Relaxed structures: I4/mmm MoSi2(001) on R-3m CuAlO2(01-12)

8 cells of MoSi2(001) on 5 of CuAlO2(01-12), with [100] along [20-2-1]; the film is strained by +2.8% and −0.9% in the plane and +0.1% along its normal. The learned potential PET-MAD placed the film on the substrate, for up to three pairs of terminations. DFT then relaxed up to 6 Å on each side of the interface, with the rest of the substrate held and the rest of the film rigid, and the same atoms of each slab alone.

The interface (40 Al, 40 Cu, 24 Mo, 80 O and 48 Si atoms), relaxed in r2SCAN+rVV10:
232
Lattice="2.8343 5.8806 0 -11.3372 5.8806 0 0 0 43.2" pbc="T T F"
O -4.253 2.818 6.723
O -1.418 2.818 6.723
O -9.921 8.699 6.723
O -7.087 8.699 6.723
O -4.253 8.699 6.723
Cu -1.417 1.032 7.211
Cu -9.92 6.912 7.211
Cu -7.086 6.912 7.211
Cu -4.251 6.912 7.211
Cu -1.417 6.912 7.211
Al -5.669 3.791 7.287
Al -2.835 3.791 7.287
Al -0.001 3.791 7.287
Al -8.504 9.671 7.287
Al -5.669 9.671 7.287
O -7.087 5.087 7.632
O -4.252 5.087 7.632
O -1.418 5.087 7.632
O 1.416 5.087 7.632
O -7.087 10.967 7.632
O -5.67 3.541 9.12
O -2.835 3.541 9.12
O -0.001 3.541 9.12
O -8.504 9.421 9.12
O -5.67 9.421 9.12
Cu -2.833 1.752 9.592
Cu 0.001 1.752 9.592
Al -7.087 4.711 9.562
Al -4.253 4.711 9.562
Al -1.418 4.711 9.562
Al 1.416 4.711 9.562
Cu -8.502 7.633 9.592
Cu -5.668 7.633 9.592
Cu -2.833 7.633 9.592
Al -7.087 10.591 9.562
O -8.503 5.853 10.07
O -5.669 5.853 10.07
O -2.835 5.853 10.07
O 0 5.853 10.07
O -8.503 11.734 10.07
O -7.086 4.255 11.418
O -4.252 4.255 11.418
O -1.417 4.255 11.418
O 1.417 4.255 11.418
O -7.086 10.135 11.418
Cu -4.252 2.466 11.928
Cu -1.417 2.466 11.928
Al -8.503 5.406 11.928
Al -5.669 5.406 11.928
Al -2.834 5.406 11.928
Al 0 5.406 11.928
Cu -9.92 8.346 11.928
Cu -7.086 8.346 11.928
Cu -4.252 8.346 11.928
Al -8.503 11.286 11.928
O -9.92 6.558 12.446
O -7.086 6.558 12.446
O -4.252 6.558 12.446
O -1.417 6.557 12.446
O 1.417 6.557 12.446
O -8.503 4.937 13.767
O -5.669 4.937 13.767
O -2.834 4.937 13.767
O 0 4.937 13.767
O -8.503 10.818 13.767
Cu -5.669 3.148 14.285
Cu -2.834 3.148 14.285
Cu 0 3.148 14.285
Al -9.92 6.089 14.285
Al -7.086 6.089 14.285
Al -4.252 6.089 14.285
Al -1.417 6.089 14.285
Al 1.417 6.089 14.285
Cu -8.503 9.029 14.285
Cu -5.669 9.029 14.285
O 0 1.36 14.803
O -8.503 7.241 14.803
O -5.669 7.241 14.803
O -2.834 7.241 14.803
O 0 7.241 14.803
O -9.92 5.62 16.125
O -7.086 5.62 16.125
O -4.251 5.62 16.125
O -1.417 5.62 16.125
O 1.417 5.62 16.125
Al 0 0.891 16.643
Cu -7.086 3.832 16.643
Cu -4.252 3.831 16.643
Cu -1.417 3.831 16.643
Cu 1.417 3.831 16.643
Al -8.503 6.772 16.643
Al -5.669 6.772 16.643
Al -2.834 6.772 16.643
Al 0 6.772 16.643
Cu -7.086 9.712 16.643
O -1.417 2.043 17.161
O -9.92 7.924 17.161
O -7.086 7.924 17.161
O -4.252 7.924 17.161
O -1.417 7.924 17.161
O 0 0.422 18.482
O -8.503 6.303 18.482
O -5.669 6.303 18.482
O -2.834 6.303 18.482
O 0 6.303 18.482
Al -1.417 1.574 19
Cu -8.503 4.515 19
Cu -5.669 4.515 19
Cu -2.834 4.515 19
Cu 0 4.515 19
Al -9.92 7.455 19
Al -7.086 7.455 19
Al -4.252 7.455 19
Al -1.417 7.455 19
Cu -8.503 10.395 19
O -2.819 2.719 19.512
O 0.008 2.721 19.533
O -5.679 8.614 19.516
O -2.826 8.607 19.484
O -8.509 8.61 19.552
O -4.232 7.023 20.839
O -1.423 1.086 20.867
O -9.925 6.973 20.864
O -7.064 7.026 20.851
O -1.416 6.994 20.852
Cu -7.068 5.235 21.215
Cu -4.213 5.231 21.229
Cu -1.418 5.197 21.28
Cu 1.418 5.164 21.313
Al -2.814 8.181 21.318
Al -0.004 2.215 21.376
Al -2.833 2.251 21.371
Cu -9.936 5.178 21.359
Al -8.491 8.101 21.41
Al -5.655 8.156 21.377
O -4.222 3.467 21.733
O -4.258 9.367 21.734
O -1.367 3.425 21.829
O 1.422 3.408 21.947
O -7.107 9.315 22.009
O -8.5 7.555 23.208
O -5.524 7.779 23.206
O -2.811 7.867 23.202
O -0.057 1.824 23.294
O -2.876 1.948 23.252
Al -4.154 9.111 23.539
Al -1.456 3.107 23.648
Al -4.247 3.318 23.597
Al 1.385 2.875 23.693
Cu -2.833 6.092 23.791
Al -7.013 8.677 23.798
O -5.653 4.408 23.891
O -2.763 4.279 24.048
O -0.041 3.969 24.54
O -5.453 9.919 24.518
Cu -5.365 6.183 24.674
O -8.59 9.407 24.7
Cu -0.343 0.72 24.934
Cu -8.275 6.508 24.898
Cu -0.671 6.927 24.876
Si -7.845 4.379 26.182
Si -0.261 4.471 26.188
Si -4.709 2.892 26.269
Si -10.156 5.736 26.297
Si -3.321 6.061 26.25
Si -6.321 7.481 26.281
Si -1.851 1.567 26.399
Si -8.773 8.996 26.364
Mo 0.313 2.31 27.544
Mo -2.565 3.742 27.511
Mo -5.448 5.264 27.459
Mo 1.753 5.253 27.543
Mo -1.137 6.576 27.471
Mo -3.999 8.176 27.522
Mo -8.269 6.645 27.581
Mo -6.813 9.566 27.694
Si -1.855 1.545 28.821
Si -4.716 3.036 28.759
Si -7.491 4.487 28.834
Si -0.4 4.46 28.799
Si -10.348 5.948 28.838
Si -3.298 5.948 28.774
Si -6.099 7.371 28.817
Si -8.96 8.875 28.883
Si 0.266 2.278 30.129
Si -2.563 3.746 30.101
Si -5.391 5.206 30.113
Si 1.69 5.211 30.131
Si -1.151 6.672 30.115
Si -3.979 8.149 30.115
Si -8.228 6.674 30.154
Si -6.803 9.614 30.179
Mo -1.853 1.531 31.429
Mo -4.687 3.001 31.429
Mo -7.521 4.471 31.429
Mo -0.436 4.471 31.429
Mo -10.356 5.942 31.429
Mo -3.27 5.942 31.429
Mo -6.104 7.412 31.429
Mo -8.939 8.882 31.429
Si 0.272 2.267 32.697
Si -2.562 3.738 32.697
Si -5.396 5.208 32.697
Si 1.69 5.208 32.697
Si -8.23 6.678 32.697
Si -1.145 6.678 32.697
Si -3.979 8.148 32.697
Si -6.813 9.618 32.697
Si -1.854 1.53 33.997
Si -4.688 3 33.997
Si -7.522 4.47 33.997
Si -0.436 4.47 33.997
Si -10.357 5.94 33.997
Si -3.271 5.94 33.997
Si -6.105 7.41 33.997
Si -8.939 8.88 33.997
Mo 0.271 2.263 35.255
Mo -2.563 3.733 35.255
Mo -5.398 5.203 35.255
Mo 1.688 5.203 35.255
Mo -8.232 6.673 35.255
Mo -1.146 6.673 35.255
Mo -3.981 8.143 35.255
Mo -6.815 9.613 35.255
Si -1.853 1.529 36.482
Si -4.687 2.999 36.482
Si -7.521 4.469 36.482
Si -0.436 4.469 36.482
Si -10.356 5.939 36.482
Si -3.27 5.939 36.482
Si -6.104 7.409 36.482
Si -8.938 8.88 36.482

The strained slab of I4/mmm MoSi2(001) alone (24 Mo and 48 Si atoms), relaxed in r2SCAN+rVV10:
72
Lattice="2.8343 5.8806 0 -11.3372 5.8806 0 0 0 24" pbc="T T F"
Si -1.771 1.568 6.945
Si -4.606 3.038 6.945
Si -7.44 4.509 6.945
Si -0.354 4.509 6.945
Si -10.274 5.979 6.945
Si -3.188 5.979 6.945
Si -6.023 7.449 6.945
Si -8.857 8.919 6.945
Mo 0.354 2.303 8.129
Mo -2.48 3.774 8.129
Mo -5.314 5.244 8.129
Mo 1.772 5.244 8.129
Mo -8.149 6.714 8.129
Mo -1.063 6.714 8.129
Mo -3.897 8.184 8.129
Mo -6.731 9.654 8.129
Si -1.771 1.568 9.415
Si -4.606 3.039 9.415
Si -7.44 4.509 9.415
Si -0.354 4.509 9.415
Si -10.274 5.979 9.415
Si -3.188 5.979 9.415
Si -6.023 7.449 9.415
Si -8.857 8.919 9.415
Si 0.354 2.304 10.702
Si -2.48 3.774 10.702
Si -5.315 5.244 10.702
Si 1.771 5.244 10.702
Si -8.149 6.714 10.702
Si -1.063 6.714 10.702
Si -3.897 8.184 10.702
Si -6.732 9.655 10.702
Mo -1.772 1.569 12.003
Mo -4.606 3.039 12.003
Mo -7.44 4.509 12.003
Mo -0.355 4.509 12.003
Mo -10.275 5.979 12.003
Mo -3.189 5.979 12.003
Mo -6.023 7.449 12.003
Mo -8.858 8.919 12.003
Si 0.353 2.305 13.272
Si -2.481 3.775 13.272
Si -5.315 5.245 13.272
Si 1.771 5.245 13.272
Si -8.15 6.715 13.272
Si -1.064 6.715 13.272
Si -3.898 8.185 13.272
Si -6.732 9.656 13.272
Si -1.773 1.567 14.572
Si -4.607 3.037 14.572
Si -7.441 4.507 14.572
Si -0.355 4.508 14.572
Si -10.275 5.978 14.572
Si -3.19 5.978 14.572
Si -6.024 7.448 14.572
Si -8.858 8.918 14.572
Mo 0.352 2.3 15.829
Mo -2.482 3.77 15.829
Mo -5.317 5.24 15.829
Mo 1.769 5.24 15.829
Mo -8.151 6.71 15.829
Mo -1.065 6.71 15.829
Mo -3.9 8.181 15.829
Mo -6.734 9.651 15.829
Si -1.772 1.566 17.057
Si -4.606 3.036 17.057
Si -7.44 4.506 17.057
Si -0.355 4.506 17.057
Si -10.275 5.977 17.057
Si -3.189 5.977 17.057
Si -6.023 7.447 17.057
Si -8.857 8.917 17.057
